Relaxed structures: amorphous Nb25Te75 oxide

A learned potential made each cell by melting and quenching, and DFT then relaxed it at 0 K.

A cell of the glass, with its volume free (Nb8O68Te24), relaxed in r2SCAN+rVV10:
100
Lattice="11.5909 0 0 0 11.5909 0 0 0 11.5909" pbc="T T T"
Te 5.89 9.733 0.04
O 1.956 2.897 0.089
O 2.716 5.366 0.115
Nb 6.673 2.597 0.18
O 5.509 4.242 0.248
Nb 0.691 1.391 0.551
O 10.464 0.677 0.771
O 8.497 10.317 0.781
O 9.38 7.475 0.901
O 5.068 1.619 1.007
Nb 11.116 8.166 0.952
O 1.487 8.299 1.282
O 11.515 3.03 1.638
O 5.685 10.525 1.725
O 9.472 4.96 1.798
O 1.647 0.786 1.934
O 7.323 2.767 1.946
O 6.928 6.359 1.902
Te 3.089 7.765 2.024
O 10.734 9.725 2.176
Te 4.507 0.5 2.37
Nb 8.517 6.647 2.481
O 11.038 7.085 2.77
Te 9.064 10.275 2.788
Te 10.167 3.568 2.852
O 3.152 9.431 3.025
O 3.931 4.93 3.099
O 8.293 8.589 3.063
O 6.052 0.93 3.436
O 3.874 2.249 3.516
Te 2.395 3.419 3.501
O 2.17 6.82 3.457
Te 6.362 2.83 3.686
O 11.293 4.576 3.957
Te 1.033 0.177 4.308
O 8.487 5.715 4.278
O 4.556 7.704 4.295
O 8.016 2.384 4.435
Te 0.306 6.851 4.405
O 1.335 2.017 4.64
Nb 3.961 5.918 4.67
O 9.858 10.299 4.741
O 2.84 11.327 4.686
O 0.699 8.776 4.751
Te 3.599 9.408 4.937
O 5.198 10.367 4.957
O 2.702 4.257 5.179
O 5.507 5.26 5.43
O 10.194 7.508 5.397
O 5.788 2.382 5.764
Te 7.107 10.044 5.811
Te 10.894 9.406 6.035
Te 9.14 5.581 6.05
O 0.516 11.207 6.067
O 2.847 6.698 6.203
O 7.465 0.227 6.256
Nb 8.116 2.125 6.423
O 9.853 2.158 6.509
O 7.835 4.171 6.472
Te 4.167 2.429 6.71
O 7.796 6.649 6.832
O 8.732 9.468 7.033
Nb 6.151 5.395 7.319
O 6.272 9.567 7.43
Te 1.832 5.833 7.57
O 4.672 3.979 7.671
O 5.332 6.87 7.704
O 4.663 1.039 7.922
O 0.629 7.233 7.889
O 7.452 2.108 8.227
O 1.736 2.143 8.488
Te 11.56 2.896 8.641
Te 7.925 8.635 8.556
O 11.147 0.929 8.663
O 0.185 10.035 8.727
Te 1.274 0.083 8.773
O 9.662 4.769 8.896
O 3.064 6.31 8.92
O 9.801 8.011 8.937
Te 6.272 0.787 9.052
O 6.855 5.07 9.128
O 1.152 4.584 9.469
Nb 11.572 8.316 9.543
Te 3.796 8.052 9.693
O 7.995 10.086 9.735
O 2.017 8.493 9.974
O 5.625 2.189 10.119
Te 8.447 5.26 10.162
O 11.272 2.827 10.546
O 5.203 11.041 10.521
Te 4.199 4.789 10.603
O 1.25 0.249 10.685
O 4.774 6.624 10.702
O 8.138 3.608 11.018
O 11.587 7.018 10.989
Te 9.309 11.384 11.031
O 10.944 9.439 11.108
O 7.712 0.956 11.171
Te 0.911 4.464 11.367
O 4.092 8.922 11.577

A cell of the glass, with its volume free (Nb8O68Te24), relaxed in r2SCAN+rVV10:
100
Lattice="11.496 0 0 0 11.496 0 0 0 11.496" pbc="T T T"
O 1.971 4.008 0.227
O 5.571 11.268 0.193
Te 6.445 3.634 0.432
Te 10.19 1.145 0.485
Te 8.357 6.793 0.885
Te 7.939 10.183 0.891
O 3.431 1.347 1.31
O 0.829 9.243 1.294
O 9.609 11.012 1.428
O 6.256 2.107 1.542
O 11.102 4.104 1.491
O 3.651 7.3 1.515
O 5.382 4.922 1.813
O 8.541 8.525 1.757
Nb 4.906 0.625 1.879
O 0.275 0.779 1.927
O 8.752 3.092 2.379
O 4.104 10.388 2.407
O 7.002 10.879 2.396
O 9.179 5.944 2.458
Te 1.323 2.206 2.605
Te 3.762 5.15 2.702
Te 0.092 9.818 2.906
Nb 10.172 4.406 3.048
O 3.935 3.398 3.53
O 11.123 8.052 3.675
Te 3.761 9.144 3.743
O 4.965 1.033 3.84
O 11.41 2.834 3.767
O 2.145 1.141 3.917
O 1.702 9.652 3.859
Te 7.731 2.75 3.984
O 4.424 6.108 4.15
O 5.85 8.953 4.129
O 8.634 9.654 4.175
O 11.385 5.484 4.288
O 8.513 1.147 4.537
Te 6.985 10.496 4.569
O 9.068 3.897 4.731
Te 6.611 6.608 4.671
Te 0.931 7.034 4.691
Nb 3.736 2.018 4.894
O 3.801 10.302 5.245
O 2.224 3.37 5.369
O 6.58 4.814 5.408
O 8.307 7.103 5.531
Te 9.153 8.854 6.02
O 4.991 2.868 6.112
Te 0.553 3.706 6.074
O 3.021 7.792 6.245
O 5.754 7.023 6.307
O 7.43 9.633 6.35
O 10.129 10.821 6.312
O 0.234 7.564 6.357
O 3.111 0.976 6.493
Te 9.674 1.104 6.619
Te 2.126 10.884 6.635
Te 4.899 4.679 6.735
O 1.401 5.331 6.666
Te 4.488 8.603 7.016
O 7.93 0.894 7.278
O 0.746 2.667 7.642
Te 8.23 4.991 7.704
O 3.202 9.982 7.906
O 6.325 4.728 8.059
Te 1.168 6.696 8.086
O 8.973 8.393 8.118
O 8.637 3.247 8.167
O 1.214 0.029 8.285
O 3.911 3.94 8.338
O 10.115 1.131 8.551
O 10.884 6.152 8.583
O 4.45 7.637 8.696
O 0.166 8.457 8.924
Nb 7.984 1.535 9.244
Nb 0.61 1.551 9.212
O 6.332 0.843 9.312
O 8.403 5.936 9.324
O 1.53 4.896 9.365
Te 6.493 7.864 9.415
O 6.157 9.783 9.425
Nb 9.859 7.644 9.534
O 2.269 2.186 9.835
Te 4.743 10.946 10.03
Nb 3.271 3.902 10.065
O 11.149 3.023 10.363
O 7.583 2.927 10.528
O 3.726 5.721 10.611
O 8.1 8.171 10.592
O 8.743 0.517 10.738
Te 0.81 9.346 10.682
O 11.481 0.424 10.805
O 3.776 9.451 10.834
O 1.701 7.64 10.851
O 10.439 9.056 10.882
O 4.844 3.242 10.992
Te 0.36 4.67 11.01
O 5.713 7.476 11.07
Nb 3.684 7.502 11.236
O 9.925 6.574 11.416

A cell of the glass, with its volume free (Nb8O68Te24), relaxed in r2SCAN+rVV10:
100
Lattice="11.5011 0 0 0 11.5011 0 0 0 11.5011" pbc="T T T"
O 4.144 3.504 0.205
O 1.038 1.612 0.316
O 9.825 2.489 0.492
Nb 9.244 0.024 0.74
O 8.128 10.06 0.705
O 6.309 2.002 0.822
Te 2.574 4.435 0.851
Nb 6.13 9.596 0.977
O 4.55 8.424 1.271
O 3.682 5.844 1.429
O 7.409 6.485 1.436
Te 7.771 4.64 1.531
Te 4.602 2.15 1.615
O 9.719 5.042 1.587
O 10.754 10.893 1.839
Te 10.896 3.539 1.89
O 2.107 7.957 1.873
O 0.828 5.457 2.163
O 8.537 0.892 2.294
O 5.23 10.756 2.289
O 2.595 3.347 2.355
Te 1.094 11.089 2.368
O 5.272 3.67 2.654
Te 3.744 7.428 2.721
Te 8.487 7.766 2.68
O 6.931 8.804 2.663
Te 0.565 7.137 2.949
O 0.719 1.297 3.107
O 9.806 3.04 3.284
O 2.933 0.155 3.635
O 5.196 1.434 3.62
O 8.087 6.582 4.045
O 3.6 9.143 3.998
O 0.791 9.981 3.958
Nb 8.77 1.459 4.119
Te 4.682 11.052 4.069
O 2 7.094 4.209
O 9.337 8.918 4.243
O 10.114 0.092 4.332
O 7.402 3.077 4.409
O 11.001 6.329 4.5
Te 1.928 2.051 4.56
Te 5.551 3.287 4.551
O 5.867 5.337 4.558
O 7.434 0.471 4.9
O 0.57 3.453 4.888
Nb 10.505 9.957 5.148
Nb 2.24 8.974 5.472
O 0.835 1.107 5.802
Te 7.186 5.925 5.766
O 9.595 2.106 5.89
O 0.371 8.608 5.99
O 6.151 7.539 6.148
Nb 11.058 6.301 6.343
O 2.788 10.436 6.268
O 6.677 10.171 6.437
O 5.436 1.349 6.52
O 2.898 2.777 6.529
Te 11.219 2.777 6.506
O 10.311 4.629 6.572
O 1.357 5.74 6.752
O 3.123 7.794 6.772
O 9.782 10.376 6.793
O 9.491 7.289 6.907
Te 7.055 0.505 6.962
O 6.077 4.705 7.026
Te 3.071 6.022 7.51
Te 5.894 8.805 7.599
Te 3.636 1.853 7.955
O 7.503 8.481 8.466
O 11.09 6.604 8.589
O 0.264 11.046 8.561
O 4.441 3.393 8.696
O 8.036 5.726 8.701
O 5.122 6.984 8.736
O 7.216 2.78 8.762
Nb 9.034 7.299 8.794
Te 9.893 10.875 8.77
O 6.401 11.369 8.768
Te 6.283 4.389 8.889
O 2.044 2.069 9.117
O 2.433 6.45 9.21
O 9.901 9.088 9.209
Te 1.843 9.417 9.33
O 10.777 2.008 9.365
O 3.627 8.945 10.084
Nb 0.843 1.025 10.162
Te 9.599 3.289 10.197
Te 6.289 1.105 10.361
Te 0.093 6.478 10.414
O 2.045 10.945 10.407
Te 4.562 7.358 10.533
O 0.77 8.475 10.53
O 11.076 4.44 10.568
O 9.756 6.93 10.643
O 8.129 0.912 10.745
O 10.545 11.348 10.78
O 6.149 8.367 10.913
O 7.794 4.356 11.21
O 5.752 11.014 11.3

A cell of the glass, with its volume free (Nb8O68Te24), relaxed in r2SCAN+rVV10:
100
Lattice="11.5448 0 0 0 11.5448 0 0 0 11.5448" pbc="T T T"
O 4.872 6.913 0.089
O 2.299 8.783 0.135
O 2.495 11.415 0.179
O 11.236 7.883 0.349
Te 8.077 1.133 0.572
Nb 2.657 1.647 0.65
O 4.648 1.936 0.574
O 0.319 4.951 0.82
O 5.495 4.567 1.109
O 8.949 9.486 1.091
O 6.26 10.393 1.27
O 9.643 1.712 1.415
O 8.646 6.738 1.354
O 0.936 1.548 1.526
Te 3.189 9.913 1.497
Te 10.239 4.469 1.615
O 2.862 5.978 1.588
O 7.161 2.417 1.664
O 2.974 3.358 1.892
Te 5.334 2.968 2.035
Te 4.662 6.564 2.045
Nb 7.562 9.725 2.306
O 3.954 8.282 2.388
O 10.755 10.977 2.385
O 3.324 0.72 2.656
Nb 11.083 1.233 2.686
O 1.73 9.965 2.651
Te 2.008 4.674 2.85
O 6.885 8.052 2.829
O 10.99 3.266 2.887
Te 11.459 9.146 3.044
O 10.272 5.759 3.083
Te 8.505 6.819 3.275
O 9.399 8.443 3.617
O 7.731 11.126 3.601
O 6.467 4.907 4.032
O 3.463 5.266 4.005
O 0.917 7.593 4.019
O 0.93 0.843 4.173
Te 2.818 0.952 4.433
O 10.006 1.018 4.471
O 2.293 3.119 4.521
O 11.38 9.965 4.788
O 5.408 10.957 4.992
O 2.928 10.536 5.124
O 7.775 2.746 5.305
O 0.999 5.102 5.364
Te 7.189 11.365 5.44
Te 9.617 3.166 5.48
Te 0.126 6.73 5.516
O 4.815 3.268 5.614
Nb 10.972 0.043 5.795
Te 3.06 4.319 5.823
Te 6.41 4.369 5.773
O 7.746 9.54 5.773
O 9.36 4.858 6.36
O 5.074 5.818 6.492
O 4.703 8.525 6.462
Nb 4.117 10.33 6.527
O 1 0.487 6.811
O 1.394 7.448 6.764
O 10.026 1.948 6.899
O 9.866 10.727 6.917
O 3.683 0.59 7.26
O 7.225 7.457 7.285
O 9.863 7.926 7.258
O 2.374 2.962 7.441
O 6.034 11.017 7.406
Te 8.422 9.04 7.549
Nb 5.372 7.245 7.706
O 2.706 9.652 7.823
Te 0.932 9.064 7.874
Te 2.117 1.257 8.174
O 8.109 0.935 8.315
Te 9.195 5.542 8.33
O 11.032 5.142 8.535
O 8.68 3.703 8.658
O 0.017 2.313 8.802
Te 6.15 0.62 8.937
O 5.553 8.773 8.931
O 3.885 6.576 9.02
Nb 9.447 2.025 9.057
O 6.332 5.869 9.286
O 0.614 10.66 9.322
O 1.012 7.885 9.377
O 4.664 11.178 9.786
Te 0.426 3.85 9.889
O 9.871 9.268 10.076
O 7.074 10.866 10.083
O 9.944 0.502 10.349
Te 4.811 5.495 10.278
O 9.342 6.37 10.261
O 8.001 2.215 10.608
Te 5.635 9.607 10.606
O 2.011 2.548 10.724
O 10.397 3.308 10.721
O 7.317 8.343 10.819
Te 11.034 10.58 10.803
Te 1.274 7.262 11.173
Nb 9.014 7.874 11.298

A cell of the glass, with its volume free (Nb8O68Te24), relaxed in r2SCAN+rVV10:
100
Lattice="11.5801 0 0 0 11.5801 0 0 0 11.5801" pbc="T T T"
Te 8.019 5.995 0.019
O 3.501 9.57 0.181
Te 8.287 11.298 0.556
O 3.443 7.003 0.703
O 9.603 7.073 0.742
O 10.14 11.204 0.654
O 9.168 4.154 0.752
O 4.659 0.379 1.01
O 3.14 4.121 0.978
O 1.075 5.927 1.081
Te 0.291 0.496 1.246
Nb 3.784 2.253 1.2
Nb 7.455 2.945 1.191
Te 2.017 8.642 1.207
O 0.936 10.31 1.201
O 5.741 9.08 1.315
O 0.171 3.388 1.375
O 5.685 2.624 1.563
O 8.173 1.244 1.897
O 2.307 0.972 2.236
Nb 4.651 10.497 2.154
O 8.62 9.089 2.483
Te 0.795 4.912 2.644
Te 9.997 7.473 2.571
O 3.202 9.417 2.665
O 7.594 3.937 2.821
O 10.563 5.497 2.852
O 11.138 0.451 3.002
O 3.642 2.781 3.112
O 6.401 10.406 3.263
O 9.875 2.831 3.444
Te 7.082 8.484 3.478
O 8.529 6.849 3.584
O 4.406 0.154 3.707
O 1.122 6.868 3.679
Te 2.763 1.23 4.083
O 1.001 2.511 4.09
Te 7.08 0.72 4.276
Te 8.692 3.982 4.449
Te 4.687 4.337 4.448
O 1.765 11.022 4.503
Te 10.976 1.697 4.555
O 3.176 5.345 4.558
O 8.786 11.489 4.683
O 7.789 2.464 5.182
O 7.569 9.09 5.194
O 4.916 8.139 5.324
Te 1.519 7.058 5.481
O 0.69 8.731 5.577
O 4.249 2.989 5.717
O 5.784 5.465 5.709
O 10.455 3.501 5.798
Te 9.319 9.908 5.792
O 6.377 0.223 5.954
O 11.526 5.968 5.993
Nb 1.196 10.674 6.227
O 10.936 11.026 6.343
Te 4.712 10.862 6.415
O 1.711 0.888 6.68
Te 5.193 6.997 6.716
O 1.683 3.752 6.853
Nb 2.92 2.489 7.156
O 7.021 7.384 7.206
Te 11.126 4.597 7.289
O 8.543 10.526 7.342
O 9.238 5.196 7.413
O 2.545 9.836 7.39
O 4.229 0.744 7.471
O 5.552 9.758 7.674
O 4.296 3.567 8.251
O 9.48 7.793 8.297
Nb 8.088 6.329 8.435
O 0.443 8.863 8.482
O 6.738 0.201 8.745
O 6.551 5.281 8.688
O 0.171 6.147 8.823
Te 7.19 9.91 8.883
O 2.407 2.064 8.997
O 6.937 2.705 8.977
Te 8.198 1.342 9.232
Nb 2.194 9.318 9.317
O 3.795 8.356 9.429
Te 10.942 7.681 9.524
Nb 5.496 3.899 9.592
O 2.049 11.073 9.839
Te 3.499 0.91 9.996
O 9.097 5.468 10.108
O 8.615 10.894 10.135
O 7.497 7.295 10.215
O 5.849 9.998 10.414
O 4.525 5.339 10.526
O 10.396 2.212 10.718
O 4.592 2.561 10.804
O 1.382 8.335 10.818
Te 5.043 8.41 11.126
O 7.763 1.431 11.152
Te 10.799 3.876 11.339
O 6.87 4.105 11.295
Te 2.768 5.511 11.308
O 2.486 1.481 11.504

A cell of the glass, with its volume free (Nb8O68Te24), relaxed in r2SCAN+rVV10:
100
Lattice="11.5877 0 0 0 11.5877 0 0 0 11.5877" pbc="T T T"
Te 8.564 3.271 0.162
O 3.643 5.723 0.205
O 9.416 7.416 0.508
O 9.396 10.887 0.613
O 3.4 10.575 0.84
O 7.771 4.895 1.098
O 1.021 6.636 1.134
O 11.071 2.615 1.232
O 5.918 9.866 1.341
O 0.948 0.168 1.413
O 7.733 2.139 1.481
O 7.067 7.507 1.587
O 10.164 5.144 1.875
Te 4.763 11.304 1.96
Te 0.434 5.087 2.058
Nb 8.559 6.318 2.163
Nb 0.349 1.64 2.408
O 2.089 2.646 2.412
O 5.189 2.928 2.38
O 11.23 9.302 2.37
Nb 9.761 10.439 2.431
O 4.443 7.584 2.502
Te 6.11 8.579 2.788
O 10.275 0.521 3.043
Te 6.928 2.647 3.206
O 3.323 5.069 3.22
O 8.149 9.882 3.17
O 9.744 7.421 3.251
Nb 3.543 3.187 3.431
O 4.509 10.269 3.465
O 6.662 0.935 3.728
O 7.685 5.801 3.702
O 0.45 6.013 3.713
Te 3.219 6.945 3.949
O 11.113 2.887 4.005
Te 11.343 8.052 4.018
O 3.681 1.36 4.189
O 0.966 0.844 4.414
O 10.212 9.732 4.655
O 5.152 3.703 4.882
O 4.909 6.553 4.909
O 2.393 3.295 5.147
O 3.258 8.665 5.226
Te 10.928 1.556 5.317
O 7.805 7.89 5.393
Te 8.549 9.666 5.599
Te 8.536 6.066 5.725
O 10.52 7.227 5.661
Nb 2.625 1.078 5.76
O 2.631 5.879 5.798
Te 4.826 9.471 5.838
Te 1.272 4.562 6.091
Te 4.954 5.057 6.131
O 4.376 11.264 6.183
O 9.852 3.24 6.369
O 6.801 5.422 6.466
O 0.722 1.991 6.618
O 1.935 11.025 6.572
O 3.567 1.927 7.041
Te 5.873 1.108 7.136
O 0.601 8.659 7.221
O 9.408 9.284 7.212
O 7.634 1.923 7.359
O 8.92 6.544 7.557
Nb 10.637 7.716 7.594
O 4.501 8.949 7.659
O 6.642 10.881 7.655
O 1.895 4.293 7.856
O 11.556 6.007 7.923
Te 9.148 2.96 8.08
O 10.027 1.21 8.199
Te 1.73 10.037 8.17
O 0.077 10.98 8.321
Te 0.3 1.338 8.838
Te 5.231 7.345 8.925
O 5.371 1.014 8.958
O 11.064 3.33 8.992
O 6.615 8.592 9.271
Nb 0.644 4.957 9.396
Te 5.874 10.531 9.431
O 10.266 8.03 9.508
O 2.408 11.533 9.504
Te 3.174 2.504 9.833
O 4.54 3.881 9.974
O 1.68 6.498 10.023
O 3.984 8.046 10.109
O 6.101 6.156 10.343
O 1.759 3.726 10.406
Te 9.238 6.724 10.411
Te 9.367 11.376 10.392
O 10.688 5.471 10.516
O 7.359 10.936 10.457
O 11.447 0.649 10.607
O 8.799 1.561 10.561
O 7.019 3.54 10.667
O 1.258 9.599 10.955
O 3.179 1.591 11.439
Te 5.475 4.739 11.425
Nb 1.856 11.199 11.381
Te 2.588 7.249 11.511
